Relaxed structures from a DFT study of these cases:
- interstitial P in WSi2 (I4/mmm)
- off-center P on W's site in WSi2 (I4/mmm)
- P on Si's site in WSi2 (I4/mmm)

They can include metastable forms and reference structures, such as a clean host or a free molecule. Learned potentials proposed many of the starting structures, and made any amorphous part.

A periodic cell (PSi150W75), relaxed in r2SCAN:
226
Lattice="-16.0581 0 0 0 16.0581 0 8.029 8.029 -11.7061" pbc="T T T"
W -1.6 8.038 -11.705
W 1.6 8.038 -11.705
W -8.029 8.065 -11.69
W -4.794 8.06 -11.686
W 4.794 8.06 -11.686
W -1.601 11.246 -11.703
W 1.601 11.246 -11.703
W -4.81 11.251 -11.702
W 4.81 11.251 -11.702
W 8.029 11.255 -11.704
W -4.807 14.449 -11.702
W -1.599 14.449 -11.701
W 1.599 14.449 -11.701
W 4.807 14.449 -11.702
W -4.781 17.633 -11.688
W 4.781 17.633 -11.688
W -1.601 17.66 -11.702
W 1.601 17.66 -11.702
W -4.789 20.914 -11.695
W -1.603 20.882 -11.705
W 1.603 20.882 -11.705
W 4.789 20.914 -11.695
Si 0 9.641 -10.413
Si -6.418 9.658 -10.406
Si -3.199 9.652 -10.407
Si 3.199 9.652 -10.407
Si 6.418 9.658 -10.406
Si -3.204 12.847 -10.409
Si 0 12.845 -10.407
Si 3.204 12.847 -10.409
Si -6.42 12.852 -10.414
Si 6.42 12.852 -10.414
Si -3.185 16.036 -10.401
Si 3.185 16.036 -10.401
Si -6.429 16.061 -10.42
Si 0 16.054 -10.41
Si 6.429 16.061 -10.42
Si -6.431 19.28 -10.419
Si -3.189 19.27 -10.406
Si 0 19.271 -10.416
Si 3.189 19.27 -10.406
Si 6.431 19.28 -10.419
Si -6.414 22.513 -10.396
Si -3.185 22.506 -10.403
Si 0 22.49 -10.416
Si 3.185 22.506 -10.403
Si 6.414 22.513 -10.396
Si -4.813 8.041 -9.085
Si -1.602 8.035 -9.09
Si 1.602 8.035 -9.09
Si 4.813 8.041 -9.085
Si -8.029 8.05 -9.083
Si -4.816 11.249 -9.088
Si -1.603 11.244 -9.088
Si 1.603 11.244 -9.088
Si 4.816 11.249 -9.088
Si -8.029 11.25 -9.089
Si -1.6 14.447 -9.084
Si 1.6 14.447 -9.084
Si -8.029 14.454 -9.095
Si -4.818 14.456 -9.091
Si 4.818 14.456 -9.091
Si -8.029 17.666 -9.109
Si -4.811 17.662 -9.09
Si -1.602 17.664 -9.087
Si 1.602 17.664 -9.087
Si 4.811 17.662 -9.09
Si -8.029 20.898 -9.098
Si -4.809 20.885 -9.091
Si -1.602 20.878 -9.09
Si 1.602 20.878 -9.09
Si 4.809 20.885 -9.091
W -9.633 6.43 -7.808
W -6.425 6.43 -7.808
W -3.212 6.423 -7.805
W 0 6.421 -7.804
W 3.212 6.423 -7.805
W -9.634 9.643 -7.8
W -6.424 9.643 -7.8
W -3.214 9.635 -7.802
W 0 9.629 -7.804
W 3.214 9.635 -7.802
W 0 12.842 -7.779
W -9.635 12.855 -7.804
W -6.424 12.855 -7.804
W -3.214 12.852 -7.802
W 3.214 12.852 -7.802
W -9.632 16.066 -7.813
W -6.426 16.066 -7.813
W -3.209 16.06 -7.8
W 0 16.056 -7.793
W 3.209 16.06 -7.8
W -9.634 19.276 -7.821
W -6.424 19.276 -7.821
W -3.212 19.273 -7.806
W 0 19.269 -7.802
W 3.212 19.273 -7.806
Si -11.233 4.817 -6.521
Si -8.029 4.82 -6.521
Si -4.825 4.817 -6.521
Si -1.608 4.815 -6.518
Si 1.608 4.815 -6.518
Si -11.234 8.029 -6.518
Si -8.029 8.035 -6.515
Si -4.824 8.029 -6.518
Si -1.612 8.02 -6.523
Si 1.612 8.02 -6.523
Si -11.236 11.245 -6.516
Si -8.029 11.248 -6.513
Si -4.822 11.245 -6.516
Si -1.614 11.237 -6.522
Si 1.614 11.237 -6.522
Si -11.237 14.457 -6.518
Si -8.029 14.459 -6.518
Si -4.821 14.457 -6.518
Si -1.607 14.451 -6.511
Si 1.607 14.451 -6.511
Si -11.233 17.672 -6.522
Si -8.029 17.67 -6.525
Si -4.825 17.672 -6.522
Si -1.609 17.67 -6.516
Si 1.609 17.67 -6.516
Si -9.627 6.42 -5.197
Si -6.431 6.42 -5.197
Si -3.233 6.402 -5.202
Si 0 6.402 -5.202
Si 3.233 6.402 -5.202
Si -9.63 9.637 -5.192
Si -6.428 9.637 -5.192
Si -3.229 9.618 -5.203
Si 0 9.611 -5.22
Si 3.229 9.618 -5.203
Si -3.222 12.844 -5.204
Si 0 12.807 -5.161
Si 3.222 12.844 -5.204
Si -9.631 12.853 -5.192
Si -6.427 12.853 -5.192
Si -9.629 16.068 -5.198
Si -6.429 16.068 -5.198
Si -3.236 16.09 -5.2
Si 0 16.079 -5.196
Si 3.236 16.09 -5.2
Si -9.63 19.273 -5.199
Si -6.428 19.273 -5.199
Si -3.222 19.277 -5.195
Si 0 19.275 -5.191
Si 3.222 19.277 -5.195
W -11.232 4.816 -3.905
W -8.029 4.817 -3.906
W -4.826 4.816 -3.905
W -1.612 4.812 -3.903
W 1.612 4.812 -3.903
W -11.228 8.017 -3.907
W -8.029 8.028 -3.903
W -4.83 8.017 -3.907
W -1.629 7.989 -3.916
W 1.629 7.989 -3.916
W -11.228 11.245 -3.899
W -8.029 11.244 -3.901
W -4.83 11.245 -3.899
W -1.676 11.179 -3.935
W 1.676 11.179 -3.935
W -11.24 14.467 -3.906
W -8.029 14.461 -3.904
W -4.818 14.467 -3.906
W -1.626 14.472 -3.895
W 1.626 14.472 -3.895
W -11.233 17.674 -3.905
W -8.029 17.671 -3.908
W -4.825 17.674 -3.905
W -1.614 17.672 -3.901
W 1.614 17.672 -3.901
Si -12.834 3.221 -2.613
Si -9.627 3.217 -2.614
Si -6.431 3.217 -2.614
Si -3.224 3.221 -2.613
Si 0 3.225 -2.611
Si -12.828 6.404 -2.615
Si -9.626 6.417 -2.614
Si -6.432 6.417 -2.614
Si -3.23 6.404 -2.615
Si 0 6.382 -2.618
Si 0 9.295 -2.649
Si -12.796 9.581 -2.635
Si -9.624 9.63 -2.616
Si -6.434 9.63 -2.616
Si -3.262 9.581 -2.635
Si -12.812 12.881 -2.633
Si -9.626 12.855 -2.618
Si -6.432 12.855 -2.618
Si -3.246 12.881 -2.633
Si -12.824 16.09 -2.613
Si -9.628 16.07 -2.616
Si -6.43 16.07 -2.616
Si -3.234 16.09 -2.613
Si 0 16.194 -2.592
P 0 13.564 -2.447
Si 0 11.51 -2.172
Si -14.432 1.639 -1.273
Si -11.226 1.622 -1.286
Si -8.029 1.615 -1.289
Si -4.833 1.622 -1.286
Si -1.626 1.639 -1.273
Si -14.443 4.816 -1.285
Si -11.23 4.817 -1.286
Si -8.029 4.816 -1.287
Si -4.828 4.817 -1.286
Si -1.615 4.816 -1.285
Si -14.407 7.988 -1.277
Si -11.216 8.013 -1.287
Si -8.029 8.025 -1.287
Si -4.842 8.013 -1.287
Si -1.651 7.988 -1.277
Si -11.192 11.243 -1.289
Si -8.029 11.243 -1.288
Si -4.866 11.243 -1.289
Si -11.216 14.472 -1.287
Si -8.029 14.463 -1.289
Si -4.842 14.472 -1.287
Si -14.086 11.206 -1.237
Si -1.972 11.206 -1.237
Si -14.352 14.55 -1.226
Si -1.706 14.55 -1.226
W 0 9.638 -0.056
W 0 6.427 -0.006
W 0 12.924 -0.006

A periodic cell (PSi150W74), relaxed in r2SCAN:
225
Lattice="-16.0581 0 0 0 16.0581 0 8.029 8.029 -11.7061" pbc="T T T"
W -8.029 11.199 -11.695
W -4.805 11.244 -11.702
W 4.805 11.244 -11.702
W -8.029 14.426 -11.703
P -8.029 8.567 -11.235
Si -6.384 22.436 -10.468
Si 6.384 22.436 -10.468
Si -3.193 9.639 -10.413
Si 0 9.634 -10.419
Si 3.193 9.639 -10.413
Si -6.409 12.852 -10.41
Si -3.198 12.856 -10.418
Si 0 12.851 -10.417
Si 3.198 12.856 -10.418
Si 6.409 12.852 -10.41
Si -6.422 16.058 -10.419
Si -3.21 16.059 -10.418
Si 0 16.06 -10.415
Si 3.21 16.059 -10.418
Si 6.422 16.058 -10.419
Si -6.411 19.267 -10.418
Si -3.209 19.266 -10.419
Si 0 19.267 -10.417
Si 3.209 19.266 -10.419
Si 6.411 19.267 -10.418
Si -3.2 22.462 -10.413
Si 0 22.476 -10.418
Si 3.2 22.462 -10.413
Si -6.274 9.687 -10.346
Si 6.274 9.687 -10.346
Si -4.798 8.024 -9.097
Si -1.602 8.026 -9.09
Si 1.602 8.026 -9.09
Si 4.798 8.024 -9.097
Si -1.599 11.244 -9.091
Si 1.599 11.244 -9.091
Si -8.029 11.263 -9.069
Si -4.786 11.271 -9.068
Si 4.786 11.271 -9.068
Si -8.029 14.454 -9.09
Si -4.814 14.458 -9.092
Si -1.603 14.456 -9.091
Si 1.603 14.456 -9.091
Si 4.814 14.458 -9.092
Si -8.029 17.666 -9.094
Si -4.816 17.663 -9.094
Si -1.606 17.664 -9.092
Si 1.606 17.664 -9.092
Si 4.816 17.663 -9.094
Si -8.029 20.881 -9.111
Si -4.819 20.876 -9.101
Si -1.602 20.869 -9.092
Si 1.602 20.869 -9.092
Si 4.819 20.876 -9.101
Si -8.029 8.098 -8.978
W -9.626 6.44 -7.834
W -6.432 6.44 -7.834
W -3.21 6.421 -7.802
W 0 6.421 -7.804
W 3.21 6.421 -7.802
W -3.204 9.639 -7.8
W 0 9.634 -7.805
W 3.204 9.639 -7.8
W -9.663 9.66 -7.777
W -6.395 9.66 -7.777
W -9.637 12.85 -7.8
W -6.421 12.85 -7.8
W 0 12.849 -7.803
W -3.206 12.852 -7.801
W 3.206 12.852 -7.801
W -9.634 16.059 -7.807
W -6.424 16.059 -7.807
W -3.211 16.059 -7.804
W 0 16.059 -7.797
W 3.211 16.059 -7.804
W -9.636 19.273 -7.807
W -6.422 19.273 -7.807
W -3.212 19.269 -7.804
W 0 19.267 -7.801
W 3.212 19.269 -7.804
Si -11.242 4.818 -6.521
Si -8.029 4.822 -6.527
Si -4.816 4.818 -6.521
Si -1.605 4.814 -6.514
Si 1.605 4.814 -6.514
Si -11.251 8.032 -6.511
Si -8.029 8.05 -6.487
Si -4.807 8.032 -6.511
Si -1.603 8.027 -6.513
Si 1.603 8.027 -6.513
Si -11.253 11.249 -6.498
Si -4.805 11.249 -6.498
Si -1.603 11.242 -6.513
Si 1.603 11.242 -6.513
Si -8.029 11.25 -6.499
Si -11.243 14.456 -6.514
Si -8.029 14.456 -6.512
Si -4.815 14.456 -6.514
Si -1.604 14.456 -6.51
Si 1.604 14.456 -6.51
Si -11.238 17.666 -6.519
Si -8.029 17.667 -6.519
Si -4.82 17.666 -6.519
Si -1.608 17.664 -6.513
Si 1.608 17.664 -6.513
Si -9.638 6.424 -5.199
Si -6.42 6.424 -5.199
Si -3.208 6.42 -5.189
Si 0 6.42 -5.19
Si 3.208 6.42 -5.189
Si -9.643 9.644 -5.181
Si -6.415 9.644 -5.181
Si -3.208 9.635 -5.187
Si 0 9.634 -5.19
Si 3.208 9.635 -5.187
Si -9.636 12.849 -5.186
Si -6.423 12.849 -5.186
Si -3.208 12.849 -5.187
Si 0 12.842 -5.192
Si 3.208 12.849 -5.187
Si -9.633 16.059 -5.194
Si -6.425 16.059 -5.194
Si -3.22 16.058 -5.195
Si 0 16.055 -5.175
Si 3.22 16.058 -5.195
Si -9.633 19.273 -5.196
Si -6.425 19.273 -5.196
Si -3.215 19.269 -5.195
Si 0 19.269 -5.19
Si 3.215 19.269 -5.195
W -11.238 4.819 -3.906
W -8.029 4.824 -3.911
W -4.82 4.819 -3.906
W -1.608 4.813 -3.901
W 1.608 4.813 -3.901
W -11.242 8.027 -3.902
W -8.029 8.029 -3.904
W -4.817 8.027 -3.902
W -1.604 8.024 -3.9
W 1.604 8.024 -3.9
W -11.244 11.242 -3.898
W -8.029 11.244 -3.897
W -4.814 11.242 -3.898
W -1.607 11.237 -3.905
W 1.607 11.237 -3.905
W -11.235 14.449 -3.908
W -4.823 14.449 -3.908
W -8.029 14.454 -3.902
W -1.61 14.451 -3.904
W 1.61 14.451 -3.904
W -11.234 17.668 -3.91
W -8.029 17.667 -3.904
W -4.825 17.668 -3.91
W -1.611 17.659 -3.895
W 1.611 17.659 -3.895
Si -12.842 3.208 -2.617
Si -9.63 3.216 -2.619
Si -6.428 3.216 -2.619
Si -3.216 3.208 -2.617
Si 0 3.197 -2.61
Si -12.847 6.42 -2.613
Si -9.634 6.426 -2.616
Si -6.424 6.426 -2.616
Si -3.211 6.42 -2.613
Si 0 6.417 -2.613
Si -12.846 9.633 -2.613
Si -9.635 9.635 -2.611
Si -6.423 9.635 -2.611
Si -3.212 9.633 -2.613
Si 0 9.634 -2.614
Si -9.634 12.844 -2.612
Si -6.424 12.844 -2.612
Si 0 12.842 -2.614
Si -12.862 12.862 -2.604
Si -3.196 12.862 -2.604
Si -12.829 16.043 -2.62
Si -3.229 16.043 -2.62
Si 0 16.034 -2.595
Si -9.633 16.056 -2.616
Si -6.426 16.056 -2.616
Si -14.391 1.597 -1.31
Si -11.226 1.613 -1.3
Si -8.029 1.607 -1.291
Si -4.832 1.613 -1.3
Si -1.667 1.597 -1.31
Si -14.448 4.8 -1.287
Si -11.231 4.824 -1.293
Si -8.029 4.822 -1.292
Si -4.827 4.824 -1.293
Si -1.61 4.8 -1.287
Si -14.45 8.025 -1.288
Si -11.24 8.029 -1.289
Si -8.029 8.031 -1.289
Si -4.818 8.029 -1.289
Si -1.608 8.025 -1.288
Si -14.44 11.24 -1.297
Si -11.235 11.233 -1.291
Si -8.029 11.238 -1.287
Si -4.824 11.233 -1.291
Si -1.618 11.24 -1.297
Si -11.235 14.438 -1.296
Si -8.029 14.448 -1.289
Si -4.823 14.438 -1.296
Si -14.487 14.492 -1.258
Si -1.571 14.492 -1.258
W -9.632 3.216 -0.001
W -6.426 3.216 -0.001
W -12.846 6.417 0
W -9.633 6.425 -0.001
W -6.425 6.425 -0.001
W -3.212 6.417 0
W -12.846 9.626 -0.001
W -9.634 9.633 0.001
W -6.424 9.633 0.001
W -3.212 9.626 -0.001
W 0 9.644 0
W -12.825 12.823 -0.004
W -9.63 12.845 0
W -6.428 12.845 0
W -3.233 12.823 -0.004
W 0 12.84 -0.007
W -12.808 16.044 -0.008
W -3.25 16.044 -0.008
W -9.643 16.057 -0.001
W -6.416 16.057 -0.001

A periodic cell (PSi149W75), relaxed in r2SCAN:
225
Lattice="-16.0581 0 0 0 16.0581 0 8.029 8.029 -11.7061" pbc="T T T"
Si -6.42 9.638 -10.417
Si -3.21 9.636 -10.417
Si -0.001 9.636 -10.417
Si 3.209 9.638 -10.417
Si 6.423 9.635 -10.42
Si -6.422 12.848 -10.417
Si -3.211 12.847 -10.417
Si 0 12.847 -10.417
Si 3.21 12.848 -10.417
Si 6.423 12.847 -10.417
Si -6.422 16.057 -10.417
Si -3.211 16.058 -10.417
Si 0 16.058 -10.417
Si 3.21 16.057 -10.417
Si 6.423 16.058 -10.417
Si -6.42 19.267 -10.417
Si -3.21 19.269 -10.417
Si -0.001 19.269 -10.417
Si 3.209 19.267 -10.417
Si 6.423 19.269 -10.42
Si -6.423 22.481 -10.42
Si -3.211 22.481 -10.417
Si -0.001 22.481 -10.417
Si 3.211 22.481 -10.42
Si 6.423 22.481 -10.371
Si -8.026 8.032 -9.092
Si -4.817 8.029 -9.093
Si -1.606 8.029 -9.093
Si 1.605 8.029 -9.093
Si 4.815 8.032 -9.092
Si -8.029 11.242 -9.093
Si -4.817 11.241 -9.092
Si -1.606 11.242 -9.092
Si 1.605 11.241 -9.092
Si 4.818 11.242 -9.093
Si -8.029 14.452 -9.093
Si -4.816 14.452 -9.092
Si -1.606 14.452 -9.092
Si 1.605 14.452 -9.092
Si 4.817 14.452 -9.093
Si -8.029 17.663 -9.093
Si -4.817 17.663 -9.092
Si -1.606 17.663 -9.092
Si 1.605 17.663 -9.092
Si 4.818 17.663 -9.093
Si -8.026 20.873 -9.092
Si -4.817 20.876 -9.093
Si -1.606 20.876 -9.093
Si 1.605 20.876 -9.093
Si 4.815 20.873 -9.092
W -9.635 6.423 -7.798
W -6.425 6.423 -7.808
W -3.212 6.423 -7.805
W 0 6.423 -7.805
W 3.213 6.423 -7.808
W -9.635 9.634 -7.808
W -6.425 9.634 -7.806
W -3.212 9.635 -7.804
W 0 9.635 -7.804
W 3.213 9.634 -7.806
W -9.635 12.846 -7.805
W -6.423 12.846 -7.804
W -3.211 12.847 -7.801
W -0.001 12.847 -7.801
W 3.211 12.846 -7.804
W -9.635 16.059 -7.805
W -6.423 16.058 -7.804
W -3.211 16.057 -7.801
W -0.001 16.057 -7.801
W 3.211 16.058 -7.804
W -9.635 19.271 -7.808
W -6.425 19.271 -7.806
W -3.212 19.269 -7.804
W 0 19.269 -7.804
W 3.213 19.271 -7.806
Si -11.241 4.818 -6.514
Si -8.029 4.818 -6.514
Si -4.817 4.818 -6.516
Si -1.606 4.818 -6.516
Si 1.606 4.818 -6.516
Si -11.241 8.029 -6.514
Si -8.029 8.029 -6.514
Si -4.817 8.029 -6.516
Si -1.606 8.029 -6.516
Si 1.606 8.029 -6.516
Si -11.241 11.241 -6.516
Si -8.029 11.241 -6.516
Si -4.817 11.241 -6.515
Si -1.606 11.24 -6.515
Si 1.605 11.241 -6.515
Si -11.24 14.452 -6.516
Si -8.03 14.452 -6.516
Si -4.818 14.452 -6.515
Si -1.606 14.452 -6.509
Si 1.606 14.452 -6.515
Si -11.241 17.664 -6.516
Si -8.029 17.664 -6.516
Si -4.817 17.664 -6.515
Si -1.606 17.664 -6.515
Si 1.605 17.664 -6.515
Si -9.635 6.423 -5.188
Si -6.424 6.423 -5.191
Si -3.212 6.423 -5.191
Si 0.001 6.423 -5.191
Si 3.212 6.423 -5.191
Si -9.635 9.634 -5.191
Si -6.425 9.633 -5.192
Si -3.212 9.634 -5.192
Si 0.001 9.634 -5.192
Si 3.214 9.633 -5.192
Si -9.635 12.846 -5.191
Si -6.424 12.846 -5.192
Si -3.209 12.849 -5.19
Si -0.003 12.849 -5.19
Si 3.212 12.846 -5.192
Si -9.635 16.059 -5.191
Si -6.424 16.059 -5.192
Si -3.209 16.055 -5.19
Si -0.003 16.055 -5.19
Si 3.212 16.059 -5.192
Si -9.635 19.27 -5.191
Si -6.425 19.272 -5.192
Si -3.212 19.27 -5.192
Si 0.001 19.27 -5.192
Si 3.214 19.272 -5.192
W -11.241 4.817 -3.902
W -8.029 4.817 -3.902
W -4.818 4.817 -3.902
W -1.606 4.816 -3.902
W 1.606 4.817 -3.902
W -11.241 8.029 -3.902
W -8.029 8.029 -3.902
W -4.818 8.029 -3.902
W -1.606 8.03 -3.902
W 1.606 8.029 -3.902
W -11.241 11.24 -3.902
W -8.029 11.24 -3.902
W -4.818 11.24 -3.902
W -1.606 11.245 -3.899
W 1.607 11.24 -3.902
W -11.242 14.452 -3.902
W -8.028 14.452 -3.902
W -4.814 14.452 -3.899
W -1.606 14.452 -3.878
W 1.602 14.452 -3.899
W -11.241 17.664 -3.902
W -8.029 17.664 -3.902
W -4.818 17.665 -3.902
W -1.606 17.66 -3.899
W 1.607 17.665 -3.902
Si -12.846 3.212 -2.613
Si -9.635 3.212 -2.613
Si -6.424 3.212 -2.613
Si -3.214 3.214 -2.614
Si 0.002 3.214 -2.614
Si -12.846 6.423 -2.613
Si -9.635 6.423 -2.612
Si -6.424 6.423 -2.613
Si -3.212 6.423 -2.614
Si 0.001 6.423 -2.614
Si -12.846 9.634 -2.613
Si -9.635 9.634 -2.613
Si -6.424 9.634 -2.613
Si -3.214 9.632 -2.614
Si 0.002 9.632 -2.614
Si -12.844 12.845 -2.614
Si -9.635 12.846 -2.614
Si -6.426 12.845 -2.614
Si -3.23 12.828 -2.622
Si 0.019 12.828 -2.622
Si -12.844 16.06 -2.614
Si -9.635 16.059 -2.614
Si -6.426 16.06 -2.614
Si -3.23 16.077 -2.622
Si 0.019 16.077 -2.622
Si -14.451 1.607 -1.286
Si -11.24 1.607 -1.289
Si -8.03 1.607 -1.289
Si -4.819 1.607 -1.286
Si -1.606 1.62 -1.291
Si -14.451 4.818 -1.289
Si -11.24 4.818 -1.289
Si -8.03 4.818 -1.289
Si -4.819 4.818 -1.289
Si -1.606 4.819 -1.289
Si -14.451 8.028 -1.289
Si -11.24 8.028 -1.289
Si -8.03 8.028 -1.289
Si -4.819 8.028 -1.289
Si -1.606 8.027 -1.289
Si -14.451 11.239 -1.286
Si -11.24 11.239 -1.289
Si -8.03 11.239 -1.289
Si -4.819 11.239 -1.286
Si -1.606 11.227 -1.291
Si -14.438 14.452 -1.291
Si -11.239 14.452 -1.289
Si -8.031 14.452 -1.289
Si -4.831 14.452 -1.291
P -1.606 14.452 -1.257
W -12.85 0.001 0
W -9.635 0 0
W -6.419 0.001 0
W -12.847 3.211 0
W -9.635 3.212 0
W -6.423 3.211 0
W -3.213 3.208 0
W 0.001 3.208 0
W -12.846 6.423 0
W -9.635 6.423 0.001
W -6.423 6.423 0
W -3.212 6.423 0
W 0 6.423 0
W -12.847 9.635 0
W -9.635 9.635 0
W -6.423 9.635 0
W -3.213 9.639 0
W 0.001 9.639 0
W -12.85 12.845 0
W -9.635 12.847 0
W -6.419 12.845 0
W -3.191 12.867 -0.017
W -0.02 12.867 -0.017
W -3.191 16.038 -0.017
W -0.02 16.038 -0.017
